Relaxed structures from a DFT study of Co on Pt's site in free-standing monolayer 1T-PtSe2

They can include metastable forms and reference structures, such as a clean host or a free molecule. Learned potentials proposed many of the starting structures, and made any amorphous part.

A slab (CoPt24Se50, charge -1), relaxed in r2SCAN+rVV10:
75
Lattice="18.4222 0 0 -9.2111 15.9541 0 0 0 19" pbc="T T F"
Se 1.759 1.016 8.217
Se 16.663 1.016 8.215
Se 5.516 1.066 8.182
Se 9.211 1.069 8.184
Se 12.907 1.065 8.18
Se 0 4.233 8.176
Se 3.68 4.243 8.181
Se 14.742 4.244 8.18
Se 7.367 4.254 8.196
Se 11.055 4.254 8.195
Se -1.846 7.437 8.167
Se 1.845 7.437 8.167
Se 5.531 7.443 8.183
Se 9.211 7.448 8.196
Se 12.891 7.443 8.183
Se -3.694 10.639 8.168
Se 0 10.637 8.16
Se 3.693 10.638 8.167
Se 7.376 10.644 8.181
Se 11.046 10.645 8.182
Se -5.546 13.838 8.177
Se -1.849 13.834 8.168
Se 1.848 13.834 8.168
Se 5.545 13.838 8.176
Se 9.212 13.925 8.216
Co 0 0 9.501
Pt 3.647 0.001 9.501
Pt 7.36 0 9.5
Pt 11.062 0 9.5
Pt 14.775 0.001 9.499
Pt -1.824 3.159 9.5
Pt 1.823 3.159 9.5
Pt 5.516 3.185 9.512
Pt 9.211 3.189 9.516
Pt 12.906 3.185 9.511
Pt -3.68 6.374 9.499
Pt 0 6.37 9.488
Pt 3.68 6.374 9.499
Pt 7.367 6.383 9.516
Pt 11.055 6.383 9.516
Pt -5.531 9.58 9.5
Pt -1.844 9.572 9.484
Pt 1.844 9.572 9.484
Pt 5.531 9.58 9.5
Pt 9.211 9.585 9.513
Pt -7.388 12.796 9.501
Pt -3.695 12.77 9.489
Pt 0 12.766 9.484
Pt 3.695 12.77 9.488
Pt 7.388 12.796 9.499
Se -0.001 2.033 10.785
Se 3.666 2.117 10.825
Se 7.363 2.121 10.833
Se 11.06 2.12 10.832
Se 14.757 2.116 10.823
Se -1.835 5.31 10.819
Se 1.835 5.31 10.819
Se 5.517 5.317 10.832
Se 9.211 5.318 10.84
Se 12.905 5.316 10.832
Se -3.68 8.511 10.816
Se 0 8.507 10.804
Se 3.68 8.511 10.816
Se 7.365 8.518 10.833
Se 11.057 8.518 10.833
Se -5.53 11.71 10.82
Se -1.844 11.701 10.805
Se 1.844 11.701 10.805
Se 5.531 11.71 10.819
Se 9.21 11.722 10.824
Se -7.452 14.94 10.786
Se -3.695 14.889 10.82
Se 0 14.886 10.817
Se 3.696 14.889 10.819
Se 7.452 14.939 10.784

A slab (CoPt24Se50, charge -1, net moment 2 μB), relaxed in r2SCAN+rVV10:
75
Lattice="18.4222 0 0 -9.2111 15.9541 0 0 0 19" pbc="T T F"
Se 16.497 1.111 8.076
Se 1.806 1.019 8.234
Se 5.516 1.065 8.187
Se 9.209 1.071 8.176
Se 12.888 1.066 8.162
Se 0.006 4.243 8.164
Se 3.687 4.246 8.183
Se 7.364 4.255 8.192
Se 11.045 4.259 8.18
Se 14.732 4.26 8.162
Se -1.847 7.442 8.169
Se 1.847 7.44 8.167
Se 5.53 7.443 8.183
Se 9.208 7.45 8.192
Se 12.888 7.443 8.176
Se -3.69 10.639 8.183
Se 0.001 10.636 8.166
Se 3.692 10.635 8.167
Se 7.378 10.638 8.183
Se 11.046 10.645 8.187
Se -5.534 13.831 8.208
Se -1.847 13.83 8.183
Se 1.843 13.833 8.169
Se 5.539 13.828 8.164
Se 9.232 13.881 8.235
Co 0 0 9.496
Pt 7.367 -0.001 9.507
Pt 11.055 0.001 9.496
Pt 14.751 0.006 9.47
Pt 1.833 3.174 9.5
Pt 5.52 3.187 9.516
Pt 9.209 3.191 9.509
Pt 12.896 3.19 9.489
Pt 16.581 3.176 9.47
Pt -3.685 6.38 9.496
Pt 0 6.374 9.486
Pt 3.681 6.376 9.501
Pt 7.367 6.383 9.514
Pt 11.052 6.383 9.509
Pt -5.526 9.575 9.507
Pt -1.841 9.571 9.494
Pt 1.845 9.571 9.489
Pt 5.53 9.578 9.501
Pt 9.211 9.58 9.517
Pt -7.37 12.778 9.532
Pt -3.685 12.764 9.514
Pt 0.002 12.763 9.494
Pt 3.691 12.767 9.486
Pt 7.379 12.78 9.5
Pt -5.54 15.948 9.532
Se -0.02 2.069 10.763
Se 3.672 2.126 10.837
Se 7.368 2.122 10.834
Se 11.058 2.124 10.821
Se 14.745 2.123 10.794
Se -1.834 5.309 10.815
Se 1.834 5.315 10.819
Se 5.519 5.319 10.835
Se 9.21 5.318 10.837
Se 12.901 5.315 10.821
Se -3.676 8.511 10.828
Se 0.003 8.504 10.811
Se 3.681 8.511 10.82
Se 7.364 8.515 10.835
Se 11.058 8.512 10.834
Se -5.522 11.695 10.841
Se -1.834 11.695 10.824
Se 1.848 11.699 10.811
Se 5.525 11.709 10.819
Se 9.205 11.711 10.837
Se -3.678 14.889 10.841
Se 0.003 14.883 10.828
Se 3.697 14.888 10.815
Se 7.409 14.937 10.763
Se -7.288 14.844 10.924

A slab (CoPt24Se50, charge -1), relaxed in HSE06:
75
Lattice="18.4601 0 0 -9.23 15.9869 0 0 0 19" pbc="T T F"
Se 1.772 1.023 8.229
Se 16.688 1.023 8.229
Se 5.527 1.068 8.203
Se 9.23 1.071 8.206
Se 12.933 1.068 8.203
Se 0 4.242 8.199
Se 3.688 4.252 8.202
Se 7.383 4.263 8.218
Se 11.077 4.263 8.219
Se 14.772 4.252 8.203
Se -1.85 7.452 8.188
Se 1.85 7.452 8.188
Se 5.543 7.458 8.206
Se 9.23 7.462 8.219
Se 12.917 7.458 8.206
Se -3.702 10.66 8.188
Se 0 10.658 8.179
Se 3.702 10.66 8.189
Se 7.392 10.667 8.204
Se 11.068 10.667 8.203
Se -5.557 13.866 8.2
Se -1.852 13.863 8.189
Se 1.852 13.863 8.189
Se 5.557 13.866 8.2
Se 9.23 13.941 8.23
Co 0 0 9.502
Pt 3.655 0 9.501
Pt 7.375 0 9.5
Pt 11.085 0 9.5
Pt 14.805 0 9.501
Pt -1.828 3.166 9.5
Pt 1.828 3.166 9.5
Pt 5.528 3.192 9.512
Pt 9.23 3.196 9.517
Pt 12.932 3.191 9.512
Pt -3.687 6.387 9.5
Pt 0 6.383 9.488
Pt 3.687 6.387 9.499
Pt 7.383 6.396 9.518
Pt 11.078 6.396 9.518
Pt -5.542 9.6 9.5
Pt -1.848 9.592 9.482
Pt 1.847 9.591 9.482
Pt 5.543 9.6 9.5
Pt 9.23 9.604 9.513
Pt -7.403 12.822 9.501
Pt -3.702 12.795 9.488
Pt 0 12.791 9.483
Pt 3.702 12.795 9.489
Pt 7.403 12.822 9.501
Se 0 2.048 10.773
Se 3.673 2.121 10.801
Se 7.378 2.124 10.811
Se 11.082 2.124 10.812
Se 14.787 2.121 10.802
Se -1.839 5.321 10.797
Se 1.839 5.321 10.797
Se 5.528 5.328 10.811
Se 9.23 5.329 10.821
Se 12.932 5.328 10.812
Se -3.687 8.529 10.794
Se 0 8.526 10.781
Se 3.687 8.529 10.793
Se 7.38 8.535 10.812
Se 11.08 8.536 10.812
Se -5.541 11.734 10.798
Se -1.847 11.724 10.782
Se 1.847 11.724 10.782
Se 5.542 11.734 10.798
Se 9.23 11.745 10.802
Se -3.703 14.919 10.798
Se 0 14.915 10.794
Se 3.703 14.919 10.798
Se -7.457 14.964 10.773
Se 7.457 14.963 10.774

A slab (CoPt24Se50, charge -1, net moment 2 μB), relaxed in HSE06:
75
Lattice="18.4601 0 0 -9.23 15.9869 0 0 0 19" pbc="T T F"
Se 16.509 1.131 8.078
Se 1.832 1.026 8.225
Se 5.531 1.068 8.203
Se 9.228 1.073 8.197
Se 12.915 1.067 8.184
Se 0.003 4.252 8.187
Se 3.69 4.251 8.204
Se 7.378 4.264 8.213
Se 11.064 4.269 8.2
Se 14.762 4.271 8.183
Se -1.851 7.457 8.189
Se 1.851 7.454 8.187
Se 5.541 7.459 8.204
Se 9.226 7.464 8.212
Se 12.914 7.458 8.196
Se -3.696 10.66 8.202
Se 0.002 10.657 8.185
Se 3.701 10.658 8.187
Se 7.394 10.664 8.204
Se 11.071 10.659 8.203
Se -5.542 13.856 8.229
Se -1.85 13.858 8.202
Se 1.849 13.862 8.189
Se 5.553 13.859 8.188
Se 9.261 13.883 8.225
Pt 11.079 0.002 9.495
Pt 14.778 0.01 9.472
Co 18.457 0 9.495
Pt 1.832 3.177 9.498
Pt 5.529 3.192 9.513
Pt 9.226 3.198 9.508
Pt 12.921 3.198 9.487
Pt 16.61 3.188 9.471
Pt -3.693 6.393 9.495
Pt 0 6.387 9.485
Pt 3.688 6.388 9.499
Pt 7.38 6.396 9.513
Pt 11.073 6.397 9.508
Pt -5.537 9.594 9.505
Pt -1.843 9.59 9.492
Pt 1.85 9.591 9.486
Pt 5.543 9.599 9.499
Pt 9.23 9.6 9.514
Pt -7.38 12.799 9.527
Pt -3.691 12.789 9.513
Pt 0.004 12.789 9.491
Pt 3.701 12.794 9.485
Pt 7.398 12.809 9.5
Pt -5.548 15.977 9.526
Pt -1.848 15.985 9.504
Se -0.031 2.103 10.772
Se 3.677 2.128 10.81
Se 7.382 2.125 10.81
Se 11.08 2.129 10.797
Se 14.772 2.131 10.77
Se -1.84 5.328 10.796
Se 1.836 5.322 10.794
Se 5.529 5.329 10.812
Se 9.228 5.329 10.814
Se 12.926 5.327 10.797
Se -3.684 8.529 10.804
Se 0.005 8.523 10.787
Se 3.69 8.528 10.794
Se 7.379 8.533 10.812
Se 11.081 8.53 10.81
Se -5.532 11.716 10.816
Se -1.834 11.718 10.8
Se 1.853 11.723 10.786
Se 5.54 11.736 10.794
Se 9.227 11.735 10.811
Se -3.685 14.92 10.815
Se 0.002 14.914 10.803
Se 3.7 14.918 10.795
Se 7.399 14.96 10.772
Se -7.277 14.856 10.922

A slab (CoPt24Se50, charge -2, net moment 3 μB), relaxed in r2SCAN+rVV10:
75
Lattice="18.4222 0 0 -9.2111 15.9541 0 0 0 19" pbc="T T F"
Se 1.887 1.09 8.157
Se 5.53 1.072 8.173
Se 9.211 1.079 8.17
Se 12.894 1.072 8.173
Se 16.536 1.089 8.157
Se 0 4.245 8.183
Se 3.693 4.253 8.173
Se 7.371 4.256 8.189
Se 11.052 4.256 8.189
Se 14.729 4.253 8.173
Se -1.849 7.44 8.172
Se 1.849 7.44 8.172
Se 5.54 7.438 8.171
Se 9.212 7.443 8.19
Se 12.883 7.438 8.171
Se -3.693 10.633 8.172
Se 0 10.636 8.159
Se 3.693 10.633 8.172
Se 7.375 10.629 8.175
Se 11.047 10.63 8.175
Se -5.536 13.832 8.183
Se -1.844 13.835 8.172
Se 1.844 13.836 8.172
Se 5.536 13.832 8.183
Se 9.211 13.774 8.159
Co 0 0 9.496
Pt 3.676 0 9.5
Pt 7.372 0 9.5
Pt 11.051 0 9.501
Pt 14.747 0 9.5
Pt -1.838 3.184 9.5
Pt 1.839 3.184 9.5
Pt 5.522 3.188 9.507
Pt 9.211 3.191 9.512
Pt 12.9 3.188 9.507
Pt -3.685 6.384 9.501
Pt 0 6.377 9.494
Pt 3.686 6.384 9.501
Pt 7.369 6.382 9.513
Pt 11.054 6.382 9.513
Pt -5.525 9.571 9.501
Pt -1.842 9.573 9.489
Pt 1.842 9.573 9.489
Pt 5.525 9.57 9.502
Pt 9.211 9.578 9.509
Pt -7.373 12.77 9.502
Pt -3.688 12.766 9.494
Pt 0 12.764 9.489
Pt 3.689 12.766 9.495
Pt 7.373 12.77 9.501
Se 3.675 2.122 10.818
Se 7.367 2.119 10.829
Se 11.055 2.119 10.829
Se 14.748 2.121 10.818
Se 0 2.178 10.842
Se -1.836 5.324 10.828
Se 1.836 5.324 10.828
Se 5.518 5.321 10.829
Se 9.211 5.318 10.843
Se 12.904 5.321 10.83
Se -3.671 8.516 10.831
Se 0 8.512 10.813
Se 3.671 8.516 10.832
Se 7.362 8.514 10.831
Se 11.061 8.515 10.831
Se -5.518 11.702 10.829
Se -1.84 11.699 10.813
Se 1.84 11.699 10.813
Se 5.519 11.702 10.828
Se 9.211 11.711 10.82
Se -7.325 14.866 10.843
Se -3.681 14.883 10.827
Se 0 14.876 10.831
Se 3.683 14.883 10.828
Se 7.325 14.865 10.843

A slab (CoPt24Se50, charge -2, net moment 5 μB), relaxed in r2SCAN+rVV10:
75
Lattice="18.4222 0 0 -9.2111 15.9541 0 0 0 19" pbc="T T F"
Se 1.874 1.078 8.151
Se 5.525 1.073 8.176
Se 9.213 1.065 8.176
Se 12.9 1.073 8.181
Se 16.548 1.082 8.155
Se 0 4.242 8.174
Se 3.691 4.246 8.174
Se 14.733 4.247 8.182
Se 7.371 4.256 8.201
Se 11.057 4.254 8.203
Se -1.833 7.445 8.159
Se 1.834 7.446 8.156
Se 5.531 7.443 8.172
Se 9.212 7.444 8.202
Se 12.895 7.443 8.179
Se -3.686 10.641 8.155
Se 0.003 10.635 8.16
Se 3.68 10.644 8.156
Se 7.381 10.636 8.176
Se 11.045 10.633 8.179
Se -5.537 13.832 8.172
Se -1.847 13.826 8.154
Se 1.848 13.819 8.158
Se 5.537 13.834 8.174
Se 9.214 13.788 8.15
Pt 3.681 -0.001 9.498
Pt 11.055 -0.001 9.502
Pt 14.743 0 9.502
Pt -1.839 3.186 9.503
Pt 1.841 3.186 9.497
Pt 5.523 3.191 9.511
Pt 9.213 3.179 9.517
Pt 12.901 3.188 9.517
Pt -3.683 6.381 9.504
Pt 0 6.376 9.488
Pt 3.688 6.378 9.497
Pt 7.359 6.387 9.519
Pt 11.065 6.386 9.519
Pt -5.523 9.574 9.501
Pt -1.853 9.566 9.483
Pt 1.849 9.569 9.481
Pt 5.532 9.572 9.498
Pt 9.209 9.577 9.513
Pt -7.37 12.767 9.5
Pt -3.688 12.765 9.485
Pt 0 12.776 9.483
Pt 3.689 12.766 9.488
Pt 7.373 12.767 9.499
Pt -1.842 15.951 9.498
Co 9.205 15.952 9.503
Se 3.674 2.121 10.823
Se 7.365 2.127 10.839
Se 11.058 2.135 10.848
Se 14.75 2.12 10.831
Se 0.003 2.159 10.844
Se -1.829 5.319 10.826
Se 1.836 5.318 10.819
Se 5.53 5.309 10.845
Se 9.217 5.315 10.84
Se 12.892 5.31 10.849
Se -3.684 8.511 10.83
Se 0.001 8.509 10.799
Se 3.681 8.511 10.816
Se 7.378 8.51 10.846
Se 11.052 8.512 10.841
Se -5.519 11.709 10.823
Se -1.842 11.7 10.797
Se 1.842 11.699 10.799
Se 5.523 11.706 10.82
Se 9.212 11.712 10.825
Se -7.335 14.872 10.848
Se -3.688 14.881 10.821
Se -0.001 14.89 10.827
Se 3.69 14.88 10.825
Se 7.338 14.871 10.85

A slab (CoPt24Se50, charge -2, net moment 1 μB), relaxed in r2SCAN+rVV10:
75
Lattice="18.4222 0 0 -9.2111 15.9541 0 0 0 19" pbc="T T F"
Se 1.835 7.439 8.149
Se -3.683 10.647 8.147
Se -1.851 13.821 8.146
Se 1.759 1.016 8.215
Se 16.664 1.015 8.217
Se 5.514 1.072 8.183
Se 9.212 1.064 8.184
Se 12.908 1.072 8.186
Se 0.001 4.227 8.173
Se 3.684 4.242 8.189
Se 14.737 4.239 8.186
Se 7.368 4.254 8.215
Se 11.056 4.253 8.216
Se -1.84 7.437 8.154
Se 5.531 7.444 8.195
Se 9.212 7.447 8.216
Se 12.896 7.445 8.184
Se -0.005 10.639 8.153
Se 3.688 10.646 8.15
Se 7.38 10.643 8.19
Se 11.039 10.643 8.184
Se -5.551 13.84 8.169
Se 1.851 13.829 8.155
Se 5.55 13.84 8.174
Se 9.21 13.922 8.216
Co -0.001 0.001 9.503
Pt 3.648 0 9.499
Pt 7.362 0 9.499
Pt 11.06 0.003 9.502
Pt 14.775 0 9.502
Pt -1.823 3.158 9.501
Pt 1.824 3.159 9.503
Pt 5.517 3.184 9.522
Pt 9.212 3.177 9.529
Pt 12.907 3.185 9.525
Pt 0.003 6.369 9.479
Pt 3.678 6.377 9.505
Pt 7.362 6.386 9.531
Pt 11.066 6.388 9.529
Pt 14.739 6.375 9.502
Pt -5.53 9.578 9.499
Pt -1.853 9.568 9.474
Pt 1.855 9.565 9.473
Pt 5.528 9.581 9.506
Pt 9.212 9.585 9.524
Pt -7.387 12.795 9.5
Pt -3.695 12.77 9.477
Pt -0.002 12.775 9.474
Pt 3.697 12.768 9.481
Pt 7.388 12.795 9.504
Se -0.001 2.03 10.787
Se 3.662 2.113 10.83
Se 14.763 2.113 10.832
Se -1.828 5.311 10.817
Se 1.828 5.31 10.82
Se -3.683 8.51 10.814
Se 0.001 8.507 10.787
Se 3.682 8.51 10.821
Se -5.525 11.714 10.814
Se -1.846 11.702 10.786
Se 1.844 11.699 10.787
Se 5.526 11.716 10.821
Se 9.213 11.726 10.832
Se -7.451 14.938 10.786
Se -3.696 14.883 10.813
Se 0 14.889 10.814
Se 3.697 14.882 10.818
Se 7.452 14.94 10.789
Se 7.361 2.132 10.851
Se 11.063 2.125 10.853
Se 5.528 5.307 10.853
Se 9.21 5.319 10.851
Se 12.903 5.31 10.854
Se 7.379 8.513 10.854
Se 11.046 8.513 10.852

A slab (CoPt24Se50, charge +1), relaxed in HSE06:
75
Lattice="18.4601 0 0 -9.23 15.9869 0 0 0 19" pbc="T T F"
Se 16.716 1.007 8.138
Se 12.959 1.044 8.166
Se 1.745 1.063 8.239
Se 5.483 1.069 8.236
Se 9.218 1.055 8.209
Se 14.806 4.242 8.166
Se 0.036 4.269 8.154
Se 3.702 4.276 8.201
Se 7.389 4.251 8.211
Se 11.094 4.253 8.207
Se -1.844 7.468 8.179
Se 1.853 7.473 8.188
Se 5.549 7.454 8.197
Se 9.243 7.462 8.211
Se 12.925 7.476 8.209
Se 3.685 10.646 8.188
Se 7.379 10.643 8.2
Se -3.726 10.69 8.211
Se -0.016 10.668 8.188
Se 11.046 10.705 8.237
Se 5.551 13.821 8.154
Se -1.89 13.869 8.211
Se 1.841 13.85 8.179
Se 9.183 13.946 8.238
Se -5.623 13.906 8.251
Pt -1.774 3.142 9.434
Pt 5.621 15.952 9.434
Co 0 0 9.5
Pt 7.356 0.005 9.521
Pt 1.852 3.208 9.5
Pt 5.533 3.205 9.523
Pt 9.244 3.187 9.511
Pt 12.968 3.171 9.475
Pt -3.673 6.373 9.478
Pt 0.01 6.394 9.476
Pt 3.698 6.405 9.5
Pt 7.396 6.388 9.505
Pt 11.092 6.388 9.512
Pt -1.862 9.599 9.488
Pt 1.834 9.599 9.495
Pt 5.532 9.582 9.5
Pt 9.221 9.593 9.523
Pt 12.904 9.613 9.521
Pt -3.738 12.816 9.525
Pt -0.014 12.8 9.488
Pt 3.698 12.782 9.476
Pt 7.378 12.779 9.5
Pt 1.874 15.981 9.478
Pt 3.609 0.035 9.566
Pt 11.004 12.845 9.566
Se 14.854 2.081 10.748
Se 0.047 2.041 10.762
Se 7.389 2.137 10.821
Se 11.12 2.118 10.788
Se 3.679 2.166 10.846
Se -1.816 5.283 10.763
Se 1.851 5.344 10.799
Se 5.545 5.341 10.812
Se 9.247 5.319 10.812
Se 12.956 5.297 10.788
Se -3.695 8.511 10.79
Se -0.013 8.525 10.788
Se 3.682 8.533 10.802
Se 7.377 8.514 10.812
Se 11.074 8.519 10.821
Se -5.575 11.745 10.833
Se -1.864 11.734 10.793
Se 1.841 11.736 10.788
Se 5.528 11.711 10.799
Se 9.194 11.718 10.845
Se -3.728 14.943 10.834
Se 0.012 14.932 10.79
Se 3.747 14.918 10.764
Se 7.486 14.924 10.761
Se -7.485 14.98 10.862

A slab (CoPt24Se50, charge -1, net moment 2 μB), relaxed in HSE06:
75
Lattice="18.4601 0 0 -9.23 15.9869 0 0 0 19" pbc="T T F"
Se 16.516 1.121 8.087
Se 1.835 1.037 8.239
Se 5.534 1.072 8.201
Se 9.228 1.074 8.192
Se 12.912 1.067 8.179
Se 0.007 4.255 8.184
Se 3.698 4.258 8.199
Se 7.381 4.265 8.208
Se 11.067 4.269 8.196
Se 14.763 4.271 8.179
Se -1.851 7.458 8.185
Se 1.852 7.455 8.183
Se 5.543 7.457 8.199
Se 9.227 7.462 8.208
Se 12.914 7.458 8.192
Se -3.698 10.661 8.198
Se 0 10.658 8.18
Se 3.699 10.656 8.183
Se 7.393 10.656 8.198
Se 11.069 10.66 8.201
Se -5.546 13.86 8.23
Se -1.852 13.859 8.199
Se 1.846 13.861 8.185
Se 5.549 13.855 8.184
Se 9.248 13.883 8.244
Co 0.001 0 9.502
Pt 7.383 -0.001 9.501
Pt 11.077 0.001 9.491
Pt 14.776 0.005 9.467
Pt 1.84 3.188 9.497
Pt 5.534 3.195 9.51
Pt 9.229 3.198 9.504
Pt 12.923 3.197 9.483
Pt 16.614 3.188 9.467
Pt -3.692 6.393 9.491
Pt 0 6.39 9.482
Pt 3.69 6.391 9.496
Pt 7.382 6.396 9.509
Pt 11.075 6.396 9.504
Pt -5.538 9.594 9.501
Pt -1.845 9.591 9.487
Pt 1.848 9.591 9.482
Pt 5.54 9.596 9.495
Pt 9.23 9.597 9.51
Pt -7.383 12.799 9.528
Pt -3.693 12.79 9.51
Pt 0.002 12.789 9.487
Pt 3.697 12.792 9.482
Pt 7.389 12.8 9.497
Pt -5.545 15.982 9.527
Se -0.018 2.107 10.755
Se 3.682 2.134 10.809
Se 7.384 2.126 10.807
Se 11.082 2.128 10.794
Se 14.775 2.127 10.764
Se -1.839 5.328 10.791
Se 1.838 5.332 10.794
Se 5.531 5.332 10.809
Se 9.23 5.329 10.811
Se 12.928 5.326 10.794
Se -3.684 8.529 10.799
Se 0.003 8.525 10.783
Se 3.687 8.53 10.792
Se 7.378 8.532 10.808
Se 11.081 8.529 10.807
Se -5.531 11.715 10.813
Se -1.837 11.718 10.796
Se 1.849 11.722 10.783
Se 5.532 11.729 10.793
Se 9.224 11.73 10.81
Se -3.681 14.92 10.814
Se 0.002 14.912 10.8
Se 3.695 14.915 10.792
Se 7.393 14.949 10.76
Se -7.281 14.862 10.913

A slab (CoPt24Se50, charge +1), relaxed in rev-vdW-DF2:
75
Lattice="18.5935 0 0 -9.2967 16.1024 0 0 0 19" pbc="T T F"
Se 16.86 1.002 8.147
Se 0.03 4.28 8.136
Se 5.609 13.938 8.139
Se 1.773 1.065 8.161
Se 5.534 1.081 8.208
Se 9.284 1.059 8.197
Se 13.044 1.059 8.172
Se 3.734 4.312 8.178
Se 7.447 4.287 8.191
Se 11.173 4.282 8.194
Se 14.901 4.277 8.171
Se -1.859 7.514 8.166
Se 1.864 7.521 8.178
Se 5.579 7.516 8.2
Se 9.308 7.508 8.191
Se 13.021 7.53 8.196
Se -0.01 10.742 8.167
Se 3.718 10.73 8.178
Se 7.433 10.715 8.18
Se -3.749 10.767 8.193
Se 11.128 10.767 8.209
Se -5.657 13.999 8.213
Se -1.903 13.965 8.193
Se 1.861 13.956 8.168
Se 9.268 14.037 8.165
Pt -1.799 3.154 9.446
Co -9.182 16.039 9.395
Pt 5.668 16.085 9.448
Pt 3.641 0.039 9.549
Pt 7.404 0.003 9.527
Pt 1.875 3.209 9.485
Pt 5.579 3.232 9.521
Pt 9.309 3.209 9.518
Pt 13.048 3.201 9.505
Pt -3.705 6.425 9.498
Pt 0.005 6.424 9.481
Pt 3.717 6.449 9.52
Pt 7.447 6.435 9.514
Pt 11.172 6.434 9.517
Pt -1.872 9.667 9.489
Pt 1.849 9.669 9.504
Pt 5.573 9.661 9.52
Pt 9.289 9.652 9.522
Pt 12.998 9.685 9.527
Pt -3.767 12.908 9.532
Pt -0.011 12.892 9.489
Pt 3.738 12.888 9.484
Pt 7.46 12.874 9.489
Pt 1.88 16.099 9.499
Pt 11.085 12.925 9.553
Se 0.051 2.002 10.735
Se 7.589 15.06 10.736
Se 7.438 2.15 10.849
Se 11.184 2.136 10.833
Se 14.944 2.109 10.79
Se -1.838 5.314 10.795
Se 13.039 5.348 10.832
Se 1.854 5.358 10.822
Se 5.584 5.373 10.843
Se 9.312 5.358 10.839
Se -3.721 8.581 10.822
Se -0.014 8.578 10.812
Se 3.706 8.597 10.844
Se 7.435 8.578 10.844
Se 11.155 8.582 10.85
Se -1.874 11.817 10.816
Se 1.862 11.828 10.813
Se 5.585 11.819 10.824
Se 0.002 15.035 10.822
Se 3.776 15.039 10.796
Se 3.714 2.178 10.861
Se -5.619 11.831 10.859
Se 9.269 11.791 10.864
Se -7.547 15.089 10.85
Se -3.764 15.052 10.857

A slab (CoPt24Se50, net moment 1 μB), relaxed in rev-vdW-DF2:
75
Lattice="18.5935 0 0 -9.2967 16.1024 0 0 0 19" pbc="T T F"
Se 1.782 1.041 8.167
Se 16.837 1.015 8.204
Se 5.554 1.079 8.187
Se 9.291 1.069 8.191
Se 13.032 1.068 8.183
Se 0.009 4.277 8.16
Se 3.721 4.295 8.173
Se 7.441 4.293 8.189
Se 11.165 4.289 8.194
Se 14.888 4.283 8.183
Se -1.863 7.513 8.172
Se 1.86 7.513 8.171
Se 5.576 7.516 8.19
Se 9.3 7.513 8.19
Se 13.016 7.522 8.193
Se -0.007 10.739 8.168
Se 3.721 10.736 8.172
Se 7.438 10.732 8.175
Se -3.738 10.753 8.183
Se 11.14 10.753 8.189
Se -5.62 13.979 8.185
Se -1.884 13.963 8.182
Se 1.859 13.959 8.172
Se 5.598 13.957 8.161
Se 9.287 14.039 8.169
Co -9.225 16.062 9.422
Pt 3.671 0.019 9.513
Pt 7.416 0.004 9.512
Pt 11.166 -0.001 9.504
Pt -1.828 3.178 9.485
Pt 1.857 3.193 9.485
Pt 5.574 3.225 9.509
Pt 9.301 3.217 9.514
Pt 13.032 3.211 9.512
Pt -3.713 6.433 9.505
Pt -0.001 6.428 9.487
Pt 3.712 6.438 9.506
Pt 7.437 6.441 9.513
Pt 11.161 6.439 9.515
Pt -1.868 9.666 9.493
Pt 1.854 9.664 9.494
Pt 5.577 9.669 9.508
Pt 9.292 9.662 9.511
Pt 13.001 9.679 9.514
Pt -3.748 12.899 9.514
Pt -0.008 12.888 9.492
Pt 3.73 12.889 9.488
Pt 7.46 12.897 9.487
Pt 11.117 12.914 9.514
Pt 5.632 16.097 9.485
Se 0.023 2.017 10.75
Se 7.432 2.149 10.838
Se 11.167 2.141 10.835
Se 14.907 2.128 10.817
Se 3.709 2.156 10.832
Se -1.849 5.342 10.813
Se 1.849 5.351 10.816
Se 5.573 5.368 10.834
Se 9.3 5.365 10.837
Se 13.026 5.361 10.835
Se -3.723 8.591 10.824
Se -0.007 8.583 10.812
Se 3.71 8.592 10.826
Se 7.434 8.591 10.835
Se 11.152 8.591 10.84
Se -5.605 11.828 10.84
Se -1.871 11.815 10.817
Se 1.86 11.817 10.812
Se 5.588 11.825 10.817
Se 9.284 11.812 10.834
Se -3.749 15.043 10.838
Se -0.005 15.032 10.823
Se 3.747 15.033 10.813
Se -7.534 15.085 10.803
Se 7.562 15.074 10.751

A slab (CoPt24Se50, charge -1), relaxed in rev-vdW-DF2:
75
Lattice="18.5935 0 0 -9.2967 16.1024 0 0 0 19" pbc="T T F"
Se 1.765 1.019 8.222
Se 16.829 1.02 8.221
Se 5.567 1.076 8.182
Se 9.297 1.08 8.183
Se 13.027 1.075 8.18
Se 0 4.271 8.174
Se 3.715 4.282 8.181
Se 7.436 4.293 8.197
Se 11.157 4.293 8.196
Se 14.879 4.283 8.18
Se -1.863 7.505 8.163
Se 1.863 7.505 8.164
Se 5.584 7.511 8.183
Se 9.297 7.516 8.197
Se 13.01 7.511 8.183
Se -3.729 10.737 8.164
Se 0 10.735 8.155
Se 3.729 10.736 8.164
Se 7.445 10.743 8.181
Se 11.149 10.744 8.182
Se -5.598 13.967 8.176
Se -1.866 13.964 8.165
Se 1.865 13.964 8.164
Se 5.598 13.967 8.174
Se 9.297 14.066 8.222
Co 0 0 9.501
Pt 3.68 0.001 9.501
Pt 7.429 0 9.5
Pt 11.164 0 9.5
Pt 14.914 0 9.499
Pt -1.84 3.187 9.5
Pt 1.84 3.187 9.5
Pt 5.567 3.214 9.514
Pt 9.297 3.219 9.519
Pt 13.026 3.214 9.513
Pt -3.715 6.434 9.499
Pt 0 6.429 9.486
Pt 3.714 6.434 9.499
Pt 7.436 6.442 9.519
Pt 11.158 6.442 9.519
Pt -5.582 9.669 9.5
Pt -1.861 9.661 9.481
Pt 1.861 9.661 9.481
Pt 5.582 9.669 9.5
Pt 9.297 9.674 9.515
Pt -7.457 12.916 9.501
Pt -3.729 12.888 9.487
Pt 0 12.884 9.482
Pt 3.729 12.888 9.486
Pt 7.457 12.916 9.499
Se 0 2.039 10.779
Se 3.699 2.136 10.827
Se 7.431 2.139 10.836
Se 11.163 2.139 10.835
Se 14.895 2.135 10.825
Se -1.852 5.359 10.819
Se 1.851 5.36 10.819
Se 5.568 5.366 10.835
Se 9.297 5.367 10.845
Se 13.026 5.365 10.835
Se -3.713 8.591 10.816
Se 0 8.587 10.803
Se 3.713 8.591 10.816
Se 7.433 8.597 10.836
Se 11.16 8.597 10.836
Se -5.581 11.819 10.82
Se -1.86 11.809 10.804
Se 1.861 11.809 10.803
Se 5.582 11.819 10.818
Se 9.296 11.832 10.826
Se -3.73 15.027 10.82
Se 0 15.023 10.817
Se 3.73 15.027 10.819
Se -7.532 15.084 10.78
Se 7.531 15.084 10.779
